Relaxed surfaces of Ga3AlO6 (Pna21)

Miller indices refer to the conventional cell with roughly a = 5.0 Å, b = 8.6 Å, c = 9.2 Å. A slab's termination, or an adsorbate's site, needn't be the most stable one. Unless it was free, the lattice is the bulk crystal's, which may come from another functional.

A (010) slab (8 Al, 24 Ga and 48 O atoms), relaxed in r2SCAN+rVV10:
80
Lattice="4.9433 0 0 0 9.2222 0 0 0 31.3698" pbc="T T F"
O 2.323 1.089 6.848
O 4.641 8.154 6.847
Ga 1.051 9.186 7.399
Ga 3.209 1.889 8.169
Ga 3.813 7.441 8.251
O 0.034 1.373 8.404
O 2.877 3.744 8.469
O 1.991 7.813 8.473
O 4.848 5.691 8.634
Al 1.41 4.688 8.811
O 2.557 1.249 9.858
O 4.401 8.114 9.9
Ga 0.827 1.794 10.003
O 0.537 3.632 9.969
Al 3.9 4.666 9.953
O 2.322 5.696 9.993
Ga 1.125 7.245 10.115
Ga 3.405 0.013 11.07
O 3.147 3.695 11.327
O 0.033 5.79 11.258
O 4.898 1.206 11.516
O 1.798 8.337 11.454
Ga 1.542 4.591 11.751
Ga 3.925 2.639 12.66
Ga 4.056 6.485 12.683
Al 0.968 0.099 12.778
O 4.272 8.321 12.795
O 2.596 1.133 12.895
O 0.688 3.421 12.893
O 2.34 5.912 12.856
O 0.123 1.126 14.163
O 3.18 3.432 14.224
Al 3.434 0.092 14.261
O 4.807 5.902 14.265
O 1.782 8.325 14.256
Ga 1.469 2.634 14.433
Ga 1.571 6.492 14.423
Ga 4.037 4.582 15.429
O 2.428 1.205 15.526
O 4.203 8.333 15.6
O 0.741 3.722 15.77
O 2.516 5.816 15.843
Ga 0.907 9.194 15.941
Ga 3.372 1.881 16.947
Ga 3.475 7.245 16.937
O 0.136 1.291 17.104
O 3.161 3.714 17.114
Al 1.509 4.703 17.109
O 1.763 8.044 17.146
O 4.82 5.737 17.207
O 2.604 1.301 18.513
O 2.347 5.744 18.475
O 4.255 8.032 18.477
O 0.671 3.71 18.575
Al 3.975 4.71 18.592
Ga 0.887 1.874 18.687
Ga 1.018 7.25 18.71
Ga 3.402 9.202 19.619
O 3.145 3.726 19.916
O 0.045 5.817 19.854
O 1.797 8.306 20.043
O 4.911 1.179 20.112
Ga 1.539 4.624 20.3
Ga 3.818 2.634 21.254
Al 1.043 0.055 21.417
O 2.621 1.085 21.377
Ga 4.117 6.406 21.367
O 4.406 8.243 21.401
O 0.542 3.503 21.469
O 2.386 5.86 21.512
Al 3.533 0.077 22.559
O 0.095 1.079 22.736
O 2.953 3.202 22.897
O 2.066 8.355 22.901
O 4.909 5.984 22.966
Ga 1.13 2.83 23.119
Ga 1.734 6.5 23.201
Ga 3.892 4.575 23.971
O 0.302 3.543 24.523
O 2.62 5.7 24.522

A (112) slab (16 Al, 48 Ga and 96 O atoms), relaxed in r2SCAN+rVV10 with the first 63 atoms held:
160
Lattice="9.8917 0 0 -4.951 12.585 0 0 0 27.1939" pbc="T T F"
O 5.295 5.911 11.242
O -0.401 12.528 11.304
O 0.401 6.119 11.429
Ga -1.906 8.282 11.397
Ga 0.222 10.774 11.496
Al 4.457 4.212 11.604
Ga 2.83 0.602 11.748
O 6.244 8.791 11.695
Ga 5.607 10.601 11.682
O 1.361 8.868 11.846
O 8.593 2.349 11.855
O 3.729 2.449 11.982
Ga 2.121 6.611 12.054
O 2.106 11.361 12.148
O 7.746 4.978 12.22
O 2.919 4.931 12.27
Ga 5.267 7.407 12.338
O -2.818 11.535 12.373
Ga -0.316 0.945 12.522
Al 2.964 9.648 12.527
Ga 1.814 3.44 12.618
O 6.088 1.595 12.787
Ga 7.199 3.267 12.804
O 1.396 1.496 12.895
O 3.555 7.82 12.86
Ga -0.62 5.745 12.986
O -1.137 7.72 12.968
O -0.325 10.318 13.245
O 4.503 10.365 13.195
O 5.316 3.961 13.341
Ga 6.857 0.07 13.463
O 0.348 4.198 13.498
Al 0.447 8.694 13.553
Al 4.504 2.252 13.715
O 6.25 6.847 13.788
O 8.599 0.405 13.949
O 1.222 6.981 13.878
O 3.59 0.562 14.015
Ga -1.85 11.139 13.953
O 2.126 9.412 14.248
O 2.825 2.997 14.379
O -2.871 9.614 14.442
Ga 5.515 5.368 14.534
O 7.822 3.206 14.567
Ga -2.248 7.86 14.633
Al 1.987 1.298 14.742
O 3.774 5.877 14.832
Ga 3.137 7.688 14.819
Ga 5.301 10.274 14.886
O -1.11 5.955 14.983
O 1.172 12.02 14.993
O -3.693 12.12 15.12
Ga -0.35 3.697 15.192
O -0.365 8.448 15.286
O 0.448 2.018 15.408
O 5.276 2.064 15.357
Ga 2.797 4.494 15.476
O 4.603 8.622 15.511
Al 0.494 6.734 15.664
Ga 2.154 10.616 15.659
Ga 9.235 0.526 15.755
Ga 4.729 0.353 15.941
O -1.334 11.267 15.925
O -0.318 3.152 6.704
O 0.217 9.616 7.087
O 1.578 12.577 7.311
Al 0.664 1.98 7.512
O -1.441 6.373 7.607
O 1.279 0.324 7.687
Ga -1.091 4.426 7.701
Al -0.538 8.209 7.677
Ga 0.715 11.132 7.94
O 2.273 2.615 7.995
O 7.054 2.991 7.973
O -2.178 8.725 8.124
Ga 7.422 1.165 8.314
O 2.961 8.925 8.279
O -1.106 11.755 8.389
O 0.816 5.036 8.507
Ga 3.06 0.901 8.57
Al 6.973 7.117 8.553
Ga 5.519 3.544 8.839
O 3.884 11.594 8.85
O 6.128 5.435 8.871
O 5.352 7.848 8.914
O -0.488 1.651 8.964
Ga 4.437 9.668 8.98
O 0.344 7.796 9.131
Ga -2.068 10.342 9.06
O 4.657 1.878 9.162
Ga 2.112 3.965 9.222
Al -4.477 12.469 9.312
O 3.849 4.516 9.599
Ga 4.352 6.433 9.566
O -3.815 10.655 9.604
O -1.374 4.465 9.687
Ga -0.109 6.11 9.695
Ga 1.88 8.691 9.721
O 1.322 10.645 9.786
O 2.006 0.645 10.104
O 7.112 0.695 10.119
O -2.096 6.854 10.223
Ga -0.526 2.935 10.324
O 2.786 7.05 10.329
Al 2.9 11.6 10.389
Al 7.013 5.191 10.576
O -1.189 9.768 10.62
Ga 5.549 1.401 10.792
O 1.216 3.351 10.765
O 6.022 3.51 10.803
O 3.742 9.875 10.844
O 4.628 12.311 11.144
O 3.867 11.191 16.026
Ga 6.806 2.857 16.11
O 1.085 4.884 16.053
O 6.285 4.887 16.072
O 2.044 7.464 16.346
O -2.85 7.441 16.431
O 2.855 1.053 16.527
O 7.76 1.25 16.572
Ga -0.509 9.72 16.587
Al -1.999 5.811 16.668
O -1.361 4 16.88
Al -2.946 12.009 16.893
O 3.668 3.949 17.077
O 1.179 10.215 17.098
Ga 5.418 8.112 17.194
O -3.812 10.349 17.234
O -0.412 6.501 17.389
O 0.31 0.141 17.636
O 5.41 0.33 17.711
Ga 5.227 4.842 17.676
O 4.501 6.553 17.835
Al 4.343 10.823 17.76
Ga 3.103 2.379 17.89
O 6.221 3.208 18.004
O 3.968 9.1 18.025
O 1.343 2.942 18.122
Ga 0.672 4.795 18.109
Ga 2.822 7.519 18.093
Ga 7.16 0.631 18.205
O -0.972 9.093 18.222
Ga 0.032 1.791 18.473
O 7.037 5.51 18.484
Al 7.868 3.74 18.613
Ga -2.554 9.869 18.649
O -2.208 11.676 18.594
O 2.969 11.552 18.671
O 1.715 6.135 18.849
Ga 1.465 10.394 18.985
O 8.224 1.905 19.103
Ga 0.25 7.415 19.057
O 6.347 8.398 19.111
Ga 4.273 0.004 19.22
O 1.656 8.605 19.26
O 3.638 1.672 19.437
O -0.547 4.245 19.36
Ga -2.449 7.001 19.437
O 0.413 11.416 20.025
O -0.985 7.211 20.357

A (001) slab (8 Al, 24 Ga and 48 O atoms), relaxed in r2SCAN+rVV10 with the first 40 atoms held:
80
Lattice="4.9433 0 0 0 8.5679 0 0 0 31.607" pbc="T T F"
Ga 4.057 5.57 11.581
Ga 1.585 7.282 11.581
O 2.529 0.147 12.239
O 0.058 4.137 12.239
O 2.345 5.71 12.157
O 4.817 7.142 12.157
O 4.836 1.509 12.316
O 2.364 2.775 12.316
Al 1.535 1.402 13.351
Al 4.007 2.882 13.351
Ga 1.588 4.538 13.475
Ga 4.059 8.314 13.475
O 0.768 0.068 14.331
O 3.186 1.417 14.349
O 0.714 2.867 14.349
O 3.24 4.216 14.331
O 0.743 5.744 14.63
O 3.215 7.108 14.63
Ga 3.968 5.557 15.415
Ga 1.496 7.295 15.415
Ga 3.358 1.286 16.192
Ga 0.886 2.998 16.192
O 0.126 1.426 16.768
O 2.598 2.858 16.768
O 4.886 4.431 16.85
O 2.414 8.421 16.85
O 2.579 5.793 16.927
O 0.108 7.059 16.927
Al 0.936 5.686 17.962
Al 3.408 7.166 17.962
Ga 0.884 0.254 18.086
Ga 3.356 4.03 18.086
O 1.703 4.352 18.942
O 4.175 8.5 18.942
O 4.229 5.701 18.96
O 1.757 7.151 18.96
O 1.728 1.46 19.241
O 4.2 2.824 19.241
Ga 3.447 1.273 20.026
Ga 0.975 3.011 20.026
O 0.342 1.419 7.444
O 2.814 2.865 7.444
O 0.051 4.473 7.604
O 2.523 8.379 7.604
Ga 3.532 1.245 7.781
Ga 1.06 3.039 7.781
O 2.562 5.708 7.866
O 0.091 7.144 7.866
Al 0.931 5.732 8.63
Al 3.403 7.12 8.63
Ga 0.97 0.052 8.693
Ga 3.442 4.232 8.693
O 4.14 0.111 9.59
O 1.668 4.173 9.59
O 4.278 5.715 9.79
O 1.806 7.137 9.79
O 1.709 1.434 9.946
O 4.18 2.85 9.946
Ga 3.408 1.318 10.79
Ga 0.937 2.966 10.79
Ga 4.03 5.574 20.785
Ga 1.558 7.277 20.785
O 2.514 0.117 21.468
O 4.875 1.455 21.491
O 2.403 2.829 21.491
O 0.042 4.167 21.468
O 2.38 5.777 21.572
O 4.851 7.075 21.572
Al 1.647 1.497 22.662
Al 4.119 2.787 22.662
Ga 1.636 4.308 22.662
Ga 4.108 8.544 22.662
O 3.241 1.424 23.506
O 0.77 2.86 23.506
O 0.816 0.144 23.613
O 3.287 4.14 23.613
O 1.009 5.619 24.137
Ga 4.157 5.553 24.143
O 3.481 7.233 24.137
Ga 1.685 7.299 24.143

A (112) slab (24 Al, 72 Ga and 144 O atoms), relaxed in r2SCAN+rVV10 with the first 80 atoms held:
240
Lattice="9.8917 0 0 -4.951 12.585 0 0 0 33.4692" pbc="T T F"
Al 4.504 2.252 13.715
O 6.25 6.847 13.788
O 8.599 0.405 13.949
O 1.222 6.981 13.878
O 3.59 0.562 14.015
Ga -1.85 11.139 13.953
O 2.126 9.412 14.248
O 2.825 2.997 14.379
O -2.871 9.614 14.442
Ga 5.515 5.368 14.534
O 7.822 3.206 14.567
Ga -2.248 7.86 14.633
Al 1.987 1.298 14.742
O 3.774 5.877 14.832
Ga 3.137 7.688 14.819
Ga 5.301 10.274 14.886
O -1.11 5.955 14.983
O 1.172 12.02 14.993
O -3.693 12.12 15.12
Ga -0.35 3.697 15.192
O -0.365 8.448 15.286
O 0.448 2.018 15.408
O 5.276 2.064 15.357
Ga 2.797 4.494 15.476
O 4.603 8.622 15.511
Al 0.494 6.734 15.664
Ga 2.154 10.616 15.659
Ga 9.235 0.526 15.755
Ga 4.729 0.353 15.941
O -1.334 11.267 15.925
O 1.084 4.907 15.998
O 3.867 11.167 16.032
Ga 6.801 2.831 16.124
O 6.285 4.807 16.105
O 2.032 7.451 16.333
O -2.795 7.405 16.383
O 2.845 1.047 16.479
O 7.769 1.285 16.636
Ga -0.564 9.742 16.601
Al -2.023 5.781 16.691
O 3.779 3.933 16.926
Al -2.917 11.923 16.853
O -1.248 4.067 17.016
Ga 5.571 8.226 17.091
O 1.177 10.077 17.086
O -3.831 10.233 17.153
O -0.344 6.498 17.386
O 0.354 0.084 17.517
O 4.55 6.701 17.579
O 5.352 0.292 17.705
Ga 3.045 2.455 17.672
Ga 5.173 4.947 17.771
Al 4.457 10.97 17.88
O 1.303 2.964 17.97
Ga 0.667 4.774 17.957
Ga 2.83 7.36 18.023
O 6.312 3.041 18.121
O -1.299 9.107 18.131
Ga 7.072 0.783 18.329
O 3.729 9.207 18.258
O 7.057 5.534 18.423
O -2.146 11.736 18.495
O 2.919 11.689 18.545
Ga 0.326 1.58 18.614
O 2.133 5.708 18.648
Al 7.915 3.821 18.802
Ga -0.316 7.703 18.797
Ga 1.814 10.197 18.893
O 8.506 1.993 19.135
O 6.088 8.353 19.062
Ga -2.692 10.025 19.079
O 3.814 1.893 19.243
O 1.396 8.253 19.17
Ga -0.62 12.503 19.262
O -0.438 4.538 19.47
O 4.626 4.491 19.521
O 5.316 10.719 19.617
Ga 6.857 6.828 19.739
Al 5.398 2.867 19.829
O 0.348 10.956 19.773
O -0.301 3.233 6.721
O 0.204 9.583 7.073
O 1.549 12.537 7.275
Al 0.62 1.998 7.516
O -1.423 6.447 7.563
O 1.247 0.344 7.668
Ga -0.877 4.611 7.682
Al -0.562 8.195 7.688
Ga 0.677 11.111 7.899
O 2.228 2.637 7.995
O 6.943 2.944 7.976
O -2.204 8.739 8.11
O 2.962 8.927 8.226
Ga 7.281 1.169 8.314
O -1.136 11.767 8.349
O 0.85 5.154 8.533
Ga 3.022 0.916 8.569
Al 6.962 7.136 8.562
O 3.846 11.586 8.838
O -0.53 1.645 8.947
Ga 5.478 3.548 8.859
O 6.129 5.477 8.889
O 5.346 7.877 8.925
Ga 4.423 9.674 8.953
Ga -2.117 10.368 9.001
O 4.588 1.873 9.184
Ga 2.11 3.994 9.209
O 0.312 7.818 9.171
Al -4.526 12.484 9.281
O 3.843 4.542 9.577
Ga 4.376 6.446 9.591
O -3.849 10.672 9.574
O -1.36 4.5 9.653
Ga 1.894 8.669 9.661
Ga -0.11 6.145 9.809
O 1.314 10.615 9.756
O 1.957 0.634 10.095
O 7.028 0.681 10.122
O -2.071 6.874 10.233
Ga -0.577 2.933 10.288
O 2.782 7.061 10.313
Al 2.864 11.609 10.37
Al 7.001 5.2 10.583
O -1.216 9.805 10.552
O 1.181 3.358 10.716
Ga 5.452 1.401 10.823
O 6.006 3.546 10.786
O 3.727 9.873 10.84
O 4.589 12.306 11.126
O 5.29 5.948 11.285
O -0.471 12.49 11.322
Ga -1.899 8.356 11.375
Ga 0.215 10.736 11.39
O 0.439 6.066 11.52
Al 4.443 4.233 11.626
Ga 5.543 10.602 11.641
Ga 2.759 0.545 11.746
O 6.233 8.798 11.653
O 8.612 2.348 11.855
O 3.77 2.459 11.95
O 1.365 8.82 11.862
Ga 2.137 6.667 12.059
O 2.071 11.357 12.127
O 2.911 4.938 12.249
O 7.739 4.955 12.225
Ga 5.275 7.46 12.378
O -2.881 11.508 12.405
Ga -0.308 0.917 12.509
Ga 1.776 3.454 12.541
Al 2.944 9.655 12.522
O 6.09 1.602 12.774
Ga 7.228 3.238 12.813
O 1.399 1.517 12.886
O 3.556 7.812 12.876
Ga -0.638 5.74 13.019
O -1.155 7.719 12.95
O -0.349 10.307 13.189
O 4.489 10.35 13.223
O 5.333 3.964 13.329
Ga 6.854 0.054 13.441
O 0.341 4.188 13.504
Al 0.445 8.699 13.525
Al 4.514 9.025 19.994
O 1.309 1.026 20.059
O 6.199 1.155 20.188
Ga 3.112 5.313 20.239
O -1.282 7.128 20.199
O 3.591 7.31 20.357
O 7.074 3.585 20.514
O 2.093 3.792 20.746
O 2.841 9.752 20.711
O -2.045 9.916 20.797
Ga -4.444 12.154 20.763
Ga 2.698 2.015 20.943
Ga 8.024 1.803 21.102
Ga 0.348 4.307 21.13
Al 2.017 8.082 21.073
O 3.72 12.567 21.217
O 3.832 0.149 21.257
O 6.108 6.211 21.258
O 1.232 6.346 21.471
Ga -0.344 10.457 21.465
O 4.587 2.608 21.559
O 5.28 8.847 21.638
O -0.31 2.66 21.744
O 0.481 8.794 21.759
Ga 7.102 4.803 21.879
Ga -0.562 7.224 21.933
Ga 2.777 11.169 21.923
Al 5.426 0.88 22.041
O -1.045 5.291 22.248
Ga 4.71 7.136 22.217
O 3.612 5.426 22.267
O -3.632 11.641 22.303
Ga -3.046 9.594 22.358
O 1.056 11.613 22.399
O 2.102 1.601 22.722
O 6.97 1.63 22.663
O -2.057 7.957 22.791
Ga 4.467 3.877 22.872
O 2.867 7.807 22.867
Al -2.03 12.543 22.934
O -1.389 10.737 23.133
Al 2.023 6.144 23.203
O 6.161 4.377 23.342
Ga 0.474 2.242 23.485
O 1.164 4.465 23.5
O 3.648 10.663 23.488
O 4.502 0.657 23.689
O 0.336 6.808 23.943
Ga 5.243 11.571 23.938
Al -0.573 4.972 24.004
O 5.419 7.073 23.979
O 9.443 0.692 24.127
O -3.659 9.924 24.243
O -0.964 3.248 24.275
Ga 3.095 9.084 24.281
Ga 7.779 1.664 24.392
Ga -2.709 7.362 24.415
O 4.016 3.244 24.509
O 1.327 9.658 24.501
Ga 0.655 11.523 24.459
Ga 0.031 8.455 24.701
O -2.884 12.233 24.746
Ga 2.411 3.99 24.928
O -1.952 5.705 24.906
O 2.757 5.798 24.901
Al -2.031 10.458 24.874
O 6.645 0.295 25.149
Ga 6.457 4.545 25.233
Ga 5.19 1.599 25.345
O -1.655 8.636 25.335
O 1.419 2.52 25.385
O 6.627 2.76 25.538
Ga 4.304 6.702 25.51
Ga 2.505 1.113 25.722
O -0.613 11.043 25.662
O 3.669 8.359 25.797
O 5.404 5.536 26.296
O 3.957 1.381 26.646

A (010) slab (12 Al, 36 Ga and 72 O atoms), relaxed in r2SCAN+rVV10 with the first 46 atoms held:
120
Lattice="4.9433 0 0 0 9.2222 0 0 0 39.9378" pbc="T T F"
Ga 4.059 4.571 15.431
O 2.414 1.195 15.538
O 4.175 8.325 15.616
O 0.768 3.714 15.753
O 2.529 5.807 15.832
Ga 0.884 9.182 15.939
Ga 3.358 1.853 16.97
Ga 3.447 7.241 16.958
O 0.126 1.277 17.111
O 3.186 3.696 17.102
Al 1.535 4.694 17.087
O 1.728 8.027 17.145
O 4.836 5.729 17.194
O 2.598 1.277 18.543
O 2.364 5.729 18.46
O 4.2 8.027 18.509
O 0.714 3.696 18.552
Al 4.007 4.694 18.567
Ga 0.886 1.853 18.683
Ga 0.975 7.241 18.696
Ga 3.356 9.182 19.715
O 0.058 5.807 19.822
O 3.24 3.714 19.9
O 1.703 8.325 20.037
O 4.886 1.195 20.116
Ga 1.588 4.571 20.223
Ga 3.968 2.63 21.242
Ga 4.057 6.464 21.254
Al 0.936 0.083 21.371
O 0.743 3.416 21.429
O 2.345 5.889 21.395
O 4.229 8.307 21.386
O 2.579 1.118 21.478
O 0.108 1.118 22.744
O 3.215 3.416 22.793
O 4.817 5.889 22.827
O 1.757 8.307 22.836
Al 3.408 0.083 22.851
Ga 1.496 2.63 22.98
Ga 1.585 6.464 22.967
Ga 4.059 4.571 23.999
O 2.414 1.195 24.106
O 4.175 8.325 24.184
O 0.768 3.714 24.321
O 2.529 5.807 24.4
Ga 0.884 9.182 24.507
O 2.317 1.074 6.854
O 4.636 8.139 6.853
Ga 1.046 9.171 7.405
Ga 3.204 1.874 8.173
Ga 3.807 7.425 8.256
O 0.027 1.355 8.411
O 2.873 3.729 8.469
O 1.985 7.799 8.478
O 4.844 5.674 8.632
Al 1.407 4.674 8.81
O 2.55 1.235 9.863
O 4.395 8.097 9.907
Ga 0.82 1.78 10.01
O 0.536 3.618 9.967
Al 3.9 4.652 9.951
O 2.321 5.683 9.993
Ga 1.123 7.232 10.121
Ga 3.398 9.22 11.073
O 3.15 3.682 11.326
O 0.035 5.777 11.258
O 4.888 1.192 11.522
O 1.79 8.329 11.46
Ga 1.545 4.58 11.749
Ga 3.929 2.63 12.662
Ga 4.06 6.473 12.682
Al 0.957 0.087 12.785
O 4.261 8.31 12.8
O 2.583 1.129 12.911
O 0.697 3.403 12.887
O 2.343 5.903 12.851
O 0.114 1.109 14.172
O 3.195 3.425 14.223
Al 3.421 0.08 14.27
O 4.815 5.891 14.261
O 1.769 8.314 14.26
Ga 1.486 2.615 14.422
Ga 1.578 6.479 14.418
Ga 3.366 1.868 25.52
Ga 3.457 7.226 25.516
O 0.128 1.28 25.677
O 3.174 3.703 25.677
Al 1.522 4.692 25.668
O 1.748 8.036 25.714
O 4.829 5.72 25.766
O 2.36 5.74 27.026
O 2.6 1.292 27.087
O 0.682 3.699 27.137
O 4.246 8.014 27.051
Al 3.986 4.698 27.153
Ga 0.883 1.862 27.256
Ga 1.014 7.241 27.276
Ga 3.398 9.191 28.189
O 0.056 5.804 28.416
O 3.153 3.718 28.478
O 1.794 8.294 28.612
O 4.908 1.166 28.68
Ga 1.545 4.609 28.865
Ga 3.821 2.621 29.816
O 2.623 1.072 29.945
Ga 4.123 6.392 29.928
Al 1.044 0.041 29.986
O 0.548 3.486 30.031
O 4.407 8.229 29.971
O 2.393 5.846 30.075
Al 3.536 0.063 31.128
O 0.099 1.063 31.306
O 2.958 3.188 31.46
O 4.916 5.966 31.526
O 2.07 8.34 31.469
Ga 1.136 2.814 31.682
Ga 1.739 6.486 31.764
Ga 3.898 4.56 32.533
O 0.308 3.528 33.084
O 2.626 5.685 33.084
